Relaxed point defects in ZrSnSe4 (P-3m1)

Each is one defect in a periodic cell, named by the atoms that it adds and removes. Nearby atoms may have rearranged, and its site needn't be the most stable one. Unless it was free, the lattice is the bulk crystal's, which may come from another functional.

Zr in place of one Se atom (Se35Sn9Zr10, charge +4), loosely relaxed in r2SCAN+rVV10:
54
Lattice="11.419 0 0 5.7095 9.8891 0 0 0 12.4178" pbc="T T T"
Zr 5.694 3.345 0.067
Zr 7.594 6.682 0.145
Zr 15.215 6.681 0.091
Se 3.674 2.248 1.54
Se 7.686 2.235 1.537
Se 9.524 5.444 1.524
Se 13.266 5.457 1.527
Se 11.387 8.847 1.53
Se 7.482 8.982 1.538
Se 15.277 8.959 1.535
Se 5.675 5.543 1.643
Zr 11.476 1.978 3.003
Se 11.466 4.246 4.297
Se 1.978 1.034 4.444
Se 9.523 1.032 4.419
Se 7.634 4.357 4.546
Se 3.836 4.366 4.556
Se 5.718 7.668 4.569
Se 5.747 0.991 4.698
Se 9.587 7.679 4.692
Se 13.296 7.695 4.703
Sn 1.956 3.263 6.092
Sn 9.499 3.256 6.073
Sn 5.722 3.261 6.168
Sn 3.825 6.537 6.181
Sn 7.62 6.542 6.161
Sn 5.725 9.782 6.164
Sn 11.44 6.685 6.385
Sn 9.648 9.792 6.403
Sn 13.214 9.786 6.44
Se 11.42 2.16 7.585
Se 9.546 5.391 7.714
Se 13.312 5.383 7.742
Se 3.764 2.185 7.759
Se 7.666 2.196 7.752
Se 5.723 5.447 7.757
Se 7.611 8.758 7.765
Se 15.258 8.758 7.778
Se 11.413 8.731 8.059
Se 1.885 1.16 10.761
Se 9.469 1.152 10.763
Se 11.39 4.428 10.802
Se 3.861 4.494 10.838
Se 5.677 7.641 10.834
Se 5.681 1.19 10.865
Se 7.506 4.492 10.854
Se 9.436 7.705 10.891
Se 13.339 7.708 10.859
Zr 1.977 3.406 12.201
Zr 9.406 3.399 12.213
Zr 17.105 9.887 12.155
Zr 7.588 0.042 12.385
Zr 3.793 0.057 12.374
Zr 11.416 6.658 12.392

Zr in place of one Se atom (Se35Sn9Zr10, charge +6), loosely relaxed in r2SCAN+rVV10:
54
Lattice="11.419 0 0 5.7095 9.8891 0 0 0 12.4178" pbc="T T T"
Zr 11.391 6.627 0.085
Zr 9.558 9.776 0.06
Zr 13.194 9.763 0.082
Zr 5.673 9.73 0.249
Zr 1.969 3.293 0.254
Zr 9.396 3.291 0.263
Se 5.685 5.434 1.537
Se 3.82 2.099 1.617
Se 7.535 2.099 1.598
Se 11.404 2.142 1.637
Se 9.491 5.495 1.624
Se 13.295 5.492 1.625
Se 7.63 8.715 1.597
Se 15.148 8.71 1.615
Se 11.378 8.735 1.682
Se 9.471 1.117 4.355
Se 7.667 4.281 4.385
Se 5.831 7.479 4.37
Se 5.854 1.061 4.536
Se 3.974 4.325 4.484
Se 11.53 4.379 4.53
Se 2.059 0.938 4.623
Se 13.387 7.657 4.588
Se 9.559 7.706 4.718
Sn 17.016 9.735 5.566
Sn 2.098 3.327 6.007
Sn 9.548 3.304 5.966
Sn 7.701 6.324 5.951
Sn 4.123 0.05 6.145
Sn 5.821 3.248 6.147
Sn 3.887 6.508 6.076
Sn 11.545 6.515 6.228
Sn 13.445 9.827 6.163
Se 11.544 2.028 7.366
Se 15.569 8.769 7.575
Se 3.855 2.164 7.737
Se 7.77 2.161 7.67
Se 9.572 5.401 7.697
Se 13.471 5.399 7.74
Se 5.848 5.529 7.678
Se 11.526 8.725 7.807
Zr 11.353 2.145 9.841
Se 1.914 1.03 10.886
Se 5.678 1.009 10.877
Se 9.415 1.007 10.911
Se 3.715 4.297 10.886
Se 7.65 4.293 10.889
Se 11.404 4.399 10.922
Se 9.523 7.641 10.868
Se 13.269 7.634 10.879
Se 5.68 7.702 10.883
Zr 5.672 3.258 12.38
Zr 3.803 6.518 12.386
Zr 7.562 6.52 12.364

Sn in place of one Zr atom (Se36Sn10Zr8, charge -2), relaxed in r2SCAN+rVV10:
54
Lattice="11.419 0 0 5.7095 9.8891 0 0 0 12.4178" pbc="T T T"
Zr 3.862 0.009 0
Zr 1.926 3.315 0.005
Zr 9.523 3.279 0.005
Zr 11.419 6.593 0.027
Se 7.723 8.767 1.547
Se 15.142 8.759 1.529
Se 3.846 2.217 1.574
Se 7.595 2.2 1.564
Se 11.441 2.3 1.574
Se 5.705 5.501 1.555
Se 9.499 5.485 1.556
Se 13.312 5.504 1.586
Se 11.425 8.746 1.599
Se 1.916 1.103 4.623
Se 5.714 1.099 4.619
Se 9.524 1.104 4.614
Se 3.808 4.401 4.617
Se 7.625 4.404 4.62
Se 11.426 4.407 4.615
Se 5.721 7.695 4.616
Se 9.523 7.693 4.627
Se 13.332 7.694 4.617
Sn 7.614 0 6.202
Sn 5.708 3.299 6.202
Sn 9.518 3.295 6.203
Sn 13.32 3.296 6.21
Sn 3.81 6.591 6.206
Sn 7.611 6.593 6.213
Sn 11.422 6.589 6.212
Sn 5.71 9.888 6.208
Sn 9.516 9.887 6.214
Se 3.798 2.194 7.798
Se 7.606 2.195 7.788
Se 11.408 2.193 7.8
Se 5.704 5.481 7.8
Se 9.505 5.484 7.796
Se 13.322 5.487 7.798
Se 7.605 8.783 7.802
Se 11.416 8.788 7.796
Se 15.213 8.785 7.794
Se 5.706 1.145 10.814
Se 3.818 4.386 10.827
Se 5.69 7.59 10.839
Se 13.284 7.674 10.839
Se 1.989 1.132 10.884
Se 9.407 1.124 10.865
Se 7.631 4.405 10.858
Se 11.426 4.39 10.858
Se 9.536 7.691 10.85
Sn 11.419 0.003 12.415
Zr 5.709 3.303 12.387
Zr 7.605 6.616 12.408
Zr 15.2 6.579 12.406
Zr 13.268 9.886 12.414

Sn in place of one Zr atom (Se36Sn10Zr8, charge -1, atomic moments summing to 0.7 μB), loosely relaxed in r2SCAN+rVV10:
54
Lattice="11.419 0 0 5.7095 9.8891 0 0 0 12.4178" pbc="T T T"
Zr 9.52 3.285 0.001
Zr 15.214 6.597 0.002
Zr 13.304 9.887 0.005
Se 9.505 5.489 1.549
Se 3.827 2.209 1.57
Se 7.604 2.198 1.567
Se 11.428 2.256 1.574
Se 5.707 5.494 1.559
Se 13.318 5.494 1.56
Se 7.666 8.78 1.564
Se 11.416 8.777 1.569
Se 15.188 8.777 1.563
Se 1.913 1.104 4.624
Se 5.714 1.101 4.625
Se 9.524 1.106 4.621
Se 3.814 4.396 4.626
Se 7.619 4.4 4.621
Se 11.426 4.4 4.624
Se 5.721 7.694 4.623
Se 9.523 7.696 4.62
Se 13.329 7.696 4.622
Sn 0.001 0 6.208
Sn 7.615 0.001 6.205
Sn 1.902 3.293 6.211
Sn 5.712 3.295 6.21
Sn 9.514 3.296 6.207
Sn 3.808 6.593 6.204
Sn 7.617 6.591 6.208
Sn 11.417 6.592 6.205
Sn 9.514 9.886 6.21
Se 3.801 2.191 7.794
Se 7.607 2.192 7.795
Se 11.408 2.194 7.793
Se 5.704 5.488 7.791
Se 9.511 5.487 7.795
Se 13.315 5.491 7.789
Se 7.605 8.782 7.794
Se 11.415 8.786 7.79
Se 15.217 8.784 7.79
Se 1.942 1.115 10.849
Se 5.714 1.114 10.843
Se 9.465 1.112 10.849
Se 5.702 7.636 10.839
Se 9.526 7.694 10.849
Se 13.303 7.683 10.844
Se 3.813 4.397 10.854
Se 7.624 4.402 10.864
Se 11.423 4.396 10.856
Sn 0.001 0.002 12.415
Zr 3.826 0.009 12.408
Zr 1.913 3.296 12.412
Zr 5.705 3.294 12.415
Zr 7.608 6.608 12.413
Zr 11.423 6.6 12.416
